Relaxed structures from a DFT study of gaseous Zn(OH)(iPr-amd); name: (N,N'-diisopropylacetamidinato)(hydroxo)zinc

They can include metastable forms and fragments. An ion may have rearranged or come apart. Learned potentials proposed many of the starting structures.

The neutral form of Zn(OH)(iPr-amd) (8 C, 18 H, 2 N, 1 O and 1 Zn atoms, singlet), relaxed in ωB97X-D3(BJ):
30
pbc="F F F"
Zn 0.391 0.318 1.84
O 0.687 0.694 3.58
H 1.557 0.44 3.903
C -2.085 2.465 -0.594
C -2.265 1.084 0.043
C -3.094 1.166 1.324
N -0.983 0.483 0.37
C -0.162 -0.108 -0.488
C -0.477 -0.371 -1.938
N 0.997 -0.442 0.074
C 2.046 -1.205 -0.577
C 3.396 -0.757 -0.019
C 1.837 -2.71 -0.378
H -1.498 2.401 -1.525
H -3.057 2.925 -0.832
H -1.546 3.131 0.099
H -2.81 0.437 -0.67
H -3.237 0.166 1.759
H -2.577 1.791 2.071
H -4.083 1.609 1.129
H 0.18 0.24 -2.575
H -0.291 -1.426 -2.186
H -1.518 -0.13 -2.18
H 2.042 -0.992 -1.662
H 3.434 -0.94 1.068
H 4.226 -1.308 -0.488
H 3.549 0.32 -0.189
H 2.63 -3.295 -0.872
H 1.847 -2.951 0.697
H 0.866 -3.035 -0.784

The cation of Zn(OH)(iPr-amd) (8 C, 18 H, 2 N, 1 O and 1 Zn atoms, charge +1, doublet), relaxed in ωB97X-D3(BJ):
30
pbc="F F F"
Zn 0.232 -1.773 -0.708
O 0.58 -3.202 -1.687
H 0.061 -4 -1.545
C 3.246 0.255 -1.308
C 1.967 1.059 -1.084
C 1.394 1.618 -2.398
N 0.963 0.174 -0.521
C 0.073 0.516 0.421
C -0.021 1.86 1.07
N -0.69 -0.552 0.667
C -1.793 -0.604 1.617
C -3.064 -0.132 0.894
C -1.914 -2.033 2.139
H 3.062 -0.585 -1.997
H 4.017 0.901 -1.751
H 3.638 -0.145 -0.36
H 2.156 1.892 -0.387
H 2.138 2.287 -2.854
H 0.47 2.192 -2.231
H 1.183 0.802 -3.105
H 0.875 2.04 1.685
H -0.062 2.646 0.301
H -0.907 1.946 1.708
H -1.575 0.08 2.453
H -2.968 0.904 0.534
H -3.913 -0.178 1.591
H -3.286 -0.784 0.035
H -2.73 -2.097 2.873
H -0.986 -2.359 2.632
H -2.145 -2.729 1.315

The anion of Zn(OH)(iPr-amd) (8 C, 18 H, 2 N, 1 O and 1 Zn atoms, charge -1, doublet), relaxed in ωB97X-D3(BJ):
30
pbc="F F F"
Zn 0.368 0.182 2.065
O 0.794 2.035 2.33
H 1.147 2.143 3.219
C -1.784 2.398 -0.161
C -2.234 0.97 0.184
C -3.171 0.977 1.393
N -1.093 0.143 0.503
C -0.218 -0.294 -0.391
C -0.524 -0.406 -1.875
N 0.958 -0.623 0.114
C 1.989 -1.304 -0.633
C 3.35 -0.876 -0.079
C 1.823 -2.829 -0.549
H -1.178 2.403 -1.082
H -2.645 3.075 -0.311
H -1.149 2.779 0.656
H -2.806 0.561 -0.678
H -3.485 -0.049 1.642
H -2.639 1.388 2.267
H -4.069 1.591 1.204
H 0.134 0.263 -2.453
H -0.345 -1.433 -2.229
H -1.566 -0.142 -2.096
H 1.962 -1.018 -1.706
H 3.412 -1.137 0.99
H 4.181 -1.368 -0.614
H 3.466 0.216 -0.158
H 2.625 -3.359 -1.094
H 1.845 -3.141 0.508
H 0.852 -3.144 -0.967
